Relaxed structures: R-3c Al2O3(0001) on R-3c AlF3(0001)

2 cells of Al2O3(0001) on 2 of AlF3(0001), with [1-210] along [11-20]; the film is strained by +1.0% and +1.0% in the plane and −0.4% along its normal. The learned potential PET-MAD placed the film on the substrate, for up to three pairs of terminations. DFT then relaxed up to 6 Å on each side of the interface, with the rest of the substrate held and the rest of the film rigid, and the same atoms of each slab alone.

The interface (50 Al, 54 F and 48 O atoms), relaxed in r2SCAN+rVV10:
152
Lattice="-2.3976 4.1527 0 -7.1927 -4.1527 0 0 0 50.4" pbc="T T F"
F -2.371 1.571 6.967
Al -2.343 1.439 8.592
F -6.399 -2.195 9.244
F -3.754 -1.421 9.315
F -8.692 -1.428 9.393
F -1.697 0.048 9.352
F -3.857 1.643 9.36
Al -2.476 -1.363 10.39
Al -7.207 -1.459 10.494
F -5.763 -1.04 11.427
F -8.123 -0.228 11.424
F -3.36 3.021 11.439
F -7.749 -2.789 11.501
F -3.304 -0.188 11.505
F -5.307 1.412 11.465
Al -4.786 0.036 12.497
Al -2.408 4.12 12.505
F -6.241 -3.057 13.533
F -4.329 -1.379 13.53
F -6.237 0.275 13.549
F -1.882 2.746 13.523
F -1.441 0.239 13.569
F -3.849 1.143 13.565
Al -4.795 -2.768 14.592
Al -2.398 1.384 14.592
F -5.752 -1.657 15.632
F -7.677 0 15.632
F -2.882 0 15.632
F -5.752 1.657 15.632
F -0.957 1.657 15.632
F -3.354 2.496 15.632
Al -7.193 -1.384 16.672
Al -2.398 -1.384 16.672
F -6.708 -2.768 17.712
F -8.634 -1.112 17.712
F -3.839 -1.112 17.712
F -6.236 -0.272 17.712
F -1.441 -0.272 17.712
F -4.311 1.384 17.712
Al -4.795 0 18.752
Al 0 0 18.752
F -5.28 -1.384 19.792
F -8.149 0.272 19.792
F -3.354 0.272 19.792
F -5.752 1.112 19.792
F -0.956 1.112 19.792
F -2.882 2.768 19.792
Al -4.795 -2.768 20.832
Al -2.398 1.384 20.832
F -6.252 -2.484 21.848
F -3.844 -1.667 21.884
F -8.638 -1.621 21.858
F -6.686 0.002 21.869
F -1.904 -0.008 21.874
F -3.834 1.645 21.89
Al -7.192 -1.36 22.902
Al -4.796 2.744 22.927
F -7.759 -2.761 23.868
F -5.69 -1.202 23.913
F -3.349 -0.249 23.927
F -3.327 3.053 23.942
F -8.121 -0.187 23.962
F -5.303 1.333 23.991
Al -7.197 -4.055 24.966
Al -4.778 -0.106 25.021
F -1.61 0.186 25.922
F -1.794 2.796 25.943
F -6.615 -2.743 26.03
F -3.991 1.295 26.041
F -3.762 -1.271 26.069
F -6.208 -0.258 26.072
Al -2.403 1.417 27.023
Al -6.975 -1.365 27.441
Al -2.633 -1.494 27.518
O -0.927 1.392 28.129
O -3.251 2.665 28.062
O -7.968 -0.077 28.193
O -3.107 0.109 28.179
O -5.459 -1.498 28.267
O -5.638 1.26 28.274
Al -2.38 4.085 28.991
Al -4.796 -0.07 29.118
Al -7.193 1.273 29.309
Al -2.368 1.281 29.629
O -6.462 -2.974 30.311
O -4.035 -1.338 30.343
O -1.444 -0.106 30.328
O -6.258 -0.062 30.376
O -4.015 1.197 30.383
O -1.675 2.779 30.358
Al -7.159 -1.463 31.161
Al -4.803 2.671 31.194
Al -4.79 -0.098 31.692
Al -2.369 4.069 31.671
O -7.91 -2.744 32.506
O -5.711 -1.474 32.506
O -7.91 -0.203 32.506
O -3.115 -0.203 32.506
O -5.512 1.409 32.506
O -3.313 2.679 32.506
Al -7.176 1.295 33.335
Al -2.381 1.295 33.335
Al -7.176 -1.474 33.827
Al -4.778 2.679 33.827
O -6.245 -2.857 34.657
O -4.045 -1.587 34.656
O -6.443 0.024 34.656
O -1.647 0.024 34.656
O -3.847 1.295 34.657
O -1.648 2.566 34.656
Al -4.779 -0.089 35.486
Al -2.381 4.064 35.486
Al -7.177 1.295 35.977
Al -2.382 1.295 35.977
O -5.512 -1.36 36.807
O -8.108 -0.089 36.807
O -3.313 -0.089 36.807
O -5.512 1.181 36.807
O -0.717 1.181 36.807
O -3.115 2.793 36.807
Al -7.176 -1.473 37.636
Al -4.779 2.679 37.636
Al -4.778 -0.09 38.128
Al -2.381 4.063 38.128
O -6.443 -2.744 38.957
O -8.642 -1.473 38.958
O -3.847 -1.473 38.958
O -6.443 -0.203 38.957
O -1.648 -0.203 38.957
O -4.045 1.409 38.957
Al -7.176 1.295 39.793
Al -2.381 1.295 39.793
Al -7.176 -1.473 40.256
Al -4.778 2.679 40.256
O -5.527 -1.57 41.126
O -7.917 0.002 41.127
O -3.122 0.002 41.127
O -5.686 1.298 41.126
O -0.89 1.298 41.126
O -3.129 2.583 41.126
Al -4.778 -0.09 42.124
Al -2.381 4.063 42.124
Al -7.176 1.295 42.393
Al -2.381 1.295 42.393
O -6.367 -2.954 43.259
O -4.069 -1.432 43.259
O -6.298 -0.032 43.26
O -1.502 -0.032 43.26
O -3.97 1.198 43.259
O -1.671 2.72 43.259
Al -7.177 -1.473 43.432
Al -4.779 2.68 43.432

The strained slab of R-3c Al2O3(0001) alone (32 Al and 48 O atoms), relaxed in r2SCAN+rVV10:
80
Lattice="-2.3976 4.1527 0 -7.1927 -4.1527 0 0 0 28.8" pbc="T T F"
Al -7.17 -1.474 6.743
Al -4.772 2.679 6.743
O -5.481 -1.514 6.868
O -7.98 0.008 6.869
O -3.185 0.009 6.868
O -5.652 1.236 6.869
O -0.857 1.236 6.868
O -3.083 2.639 6.868
Al -4.772 -0.09 7.73
Al -2.375 4.063 7.73
Al -7.17 1.294 7.999
Al -2.375 1.295 7.999
O -6.429 -2.95 9.003
O -4.024 -1.378 9.004
O -6.262 -0.095 9.003
O -1.467 -0.095 9.003
O -4.032 1.203 9.003
O -1.626 2.775 9.003
Al -7.17 -1.474 9.879
Al -4.773 2.679 9.879
Al -4.772 -0.09 10.334
Al -2.375 4.063 10.334
O -7.903 -2.745 11.176
O -5.704 -1.474 11.176
O -7.903 -0.204 11.176
O -3.108 -0.204 11.176
O -5.506 1.408 11.176
O -3.306 2.678 11.176
Al -7.17 1.294 12.005
Al -2.375 1.294 12.005
Al -7.169 -1.475 12.497
Al -4.772 2.678 12.497
O -6.238 -2.858 13.327
O -4.039 -1.588 13.326
O -6.436 0.024 13.326
O -1.641 0.024 13.326
O -3.84 1.294 13.327
O -1.641 2.565 13.326
Al -4.772 -0.09 14.156
Al -2.374 4.063 14.156
Al -7.17 1.294 14.647
Al -2.375 1.294 14.647
O -5.506 -1.361 15.477
O -8.102 -0.09 15.477
O -3.306 -0.09 15.477
O -5.506 1.181 15.477
O -0.711 1.181 15.477
O -3.108 2.792 15.477
Al -7.17 -1.474 16.306
Al -4.772 2.678 16.306
Al -4.772 -0.09 16.798
Al -2.374 4.062 16.798
O -6.436 -2.745 17.627
O -8.636 -1.474 17.628
O -3.84 -1.474 17.628
O -6.436 -0.204 17.627
O -1.641 -0.204 17.627
O -4.038 1.408 17.627
Al -7.17 1.294 18.463
Al -2.375 1.294 18.463
Al -7.17 -1.474 18.926
Al -4.772 2.678 18.926
O -5.52 -1.57 19.796
O -7.911 0.001 19.797
O -3.116 0.001 19.797
O -5.679 1.298 19.796
O -0.884 1.298 19.796
O -3.122 2.582 19.796
Al -4.772 -0.091 20.794
Al -2.374 4.062 20.794
Al -7.169 1.294 21.063
Al -2.374 1.294 21.063
O -6.361 -2.955 21.929
O -4.062 -1.433 21.929
O -6.291 -0.033 21.93
O -1.496 -0.033 21.93
O -3.963 1.198 21.929
O -1.664 2.72 21.929
Al -7.17 -1.474 22.102
Al -4.773 2.679 22.102

The interface (50 Al, 54 F and 48 O atoms), relaxed in r2SCAN+rVV10:
152
Lattice="-2.3976 4.1527 0 -7.1927 -4.1527 0 0 0 50.4" pbc="T T F"
F -7.158 1.402 6.711
F -2.073 2.295 6.92
F -3.46 0.077 7.308
Al -2.571 1.254 8.095
Al -4.777 -2.737 8.321
F -6.3 -2.504 9.124
F -6.731 -0.065 9.112
F -1.841 0.026 9.236
F -3.911 1.683 9.207
F -3.857 -1.637 9.269
F -1.513 2.45 9.295
Al -7.271 -1.414 10.249
Al -2.357 -1.341 10.274
F -7.67 -2.777 11.328
F -5.776 -1.108 11.261
F -3.347 -0.256 11.313
F -8.133 -0.234 11.296
F -5.297 1.395 11.291
F -3.332 3.034 11.328
Al -4.805 0.003 12.338
Al -9.582 -0.001 12.361
F -6.236 -3.041 13.392
F -4.311 -1.384 13.392
F -6.236 0.273 13.392
F -1.441 0.272 13.392
F -3.839 1.112 13.392
F -1.913 2.768 13.392
Al -4.795 -2.768 14.432
Al -2.398 1.384 14.432
F -5.752 -1.657 15.472
F -7.677 0 15.472
F -2.882 0 15.472
F -5.752 1.657 15.472
F -0.957 1.657 15.472
F -3.354 2.496 15.472
Al -7.193 -1.384 16.512
Al -2.398 -1.384 16.512
F -6.708 -2.768 17.552
F -8.634 -1.112 17.552
F -3.839 -1.112 17.552
F -6.236 -0.272 17.552
F -1.441 -0.272 17.552
F -4.311 1.384 17.552
Al -4.795 0 18.592
Al 0 0 18.592
F -5.28 -1.384 19.632
F -8.149 0.272 19.632
F -3.354 0.272 19.632
F -5.752 1.112 19.632
F -0.956 1.112 19.632
F -2.882 2.768 19.632
Al -7.2 1.378 20.666
Al -2.382 1.388 20.686
F -6.232 -2.529 21.747
F -3.858 -1.648 21.676
F -6.715 0.001 21.719
F -1.919 -0.025 21.683
F -3.852 1.619 21.694
F -8.592 -1.691 21.8
Al -4.829 2.725 22.709
Al -7.079 -1.36 22.821
F -3.313 3.047 23.641
F -5.658 -1.061 23.787
F -3.289 -0.345 23.793
F -5.339 1.38 23.777
F -7.617 -2.719 23.947
F -8.069 -0.285 23.951
Al -2.426 4.072 24.677
Al -4.534 0.254 24.913
F -3.47 1.373 25.524
F -5.29 -0.541 26.169
F -2.719 3.926 26.252
Al -5.214 -0.481 28.158
Al -2.799 3.697 28.268
O -6.081 -1.923 28.426
O -8.295 -0.507 28.427
O -3.523 -0.504 28.405
O -6.01 1.011 28.406
O -1.224 1.023 28.444
O -3.684 2.254 28.43
Al -7.588 0.916 29.302
Al -2.816 0.917 29.296
Al -7.596 -1.852 29.574
Al -5.204 2.301 29.557
O -6.688 -3.243 30.562
O -4.454 -1.952 30.559
O -6.85 -0.372 30.564
O -2.062 -0.371 30.56
O -4.29 0.915 30.56
O -2.063 2.211 30.566
Al -5.197 -0.469 31.421
Al -2.805 3.684 31.432
Al -7.596 0.913 31.898
Al -2.803 0.916 31.893
O -5.933 -1.74 32.731
O -8.529 -0.469 32.731
O -3.733 -0.469 32.731
O -5.933 0.801 32.731
O -1.138 0.801 32.731
O -3.535 2.413 32.731
Al -7.597 -1.853 33.56
Al -5.199 2.299 33.56
Al -5.199 -0.47 34.052
Al -2.801 3.683 34.052
O -6.863 -3.124 34.881
O -4.268 -1.853 34.882
O -6.863 -0.583 34.881
O -2.068 -0.583 34.881
O -4.466 1.029 34.881
O -1.87 2.299 34.882
Al -7.597 0.915 35.711
Al -2.801 0.915 35.711
Al -7.597 -1.854 36.203
Al -5.2 2.299 36.203
O -5.933 -1.967 37.032
O -8.33 -0.356 37.032
O -3.535 -0.356 37.032
O -6.131 0.915 37.032
O -1.336 0.915 37.032
O -3.535 2.186 37.032
Al -5.199 -0.469 37.861
Al -2.802 3.683 37.861
Al -7.596 0.915 38.353
Al -2.801 0.915 38.353
O -6.863 -3.351 39.182
O -4.466 -1.74 39.182
O -6.665 -0.469 39.183
O -1.87 -0.469 39.183
O -4.466 0.801 39.182
O -2.068 2.413 39.182
Al -7.597 -1.854 40.019
Al -5.2 2.299 40.019
Al -5.199 -0.469 40.481
Al -2.801 3.683 40.481
O -6.106 -1.85 41.351
O -8.345 -0.565 41.351
O -3.55 -0.565 41.351
O -5.94 1.006 41.352
O -1.145 1.006 41.352
O -3.709 2.303 41.351
Al -7.596 0.914 42.349
Al -2.801 0.914 42.349
Al -7.596 -1.853 42.619
Al -5.199 2.299 42.619
O -6.718 -3.181 43.485
O -4.39 -1.95 43.484
O -6.887 -0.428 43.484
O -2.092 -0.428 43.484
O -4.321 0.972 43.485
O -1.992 2.203 43.484
Al -5.2 -0.469 43.657
Al -2.802 3.684 43.657
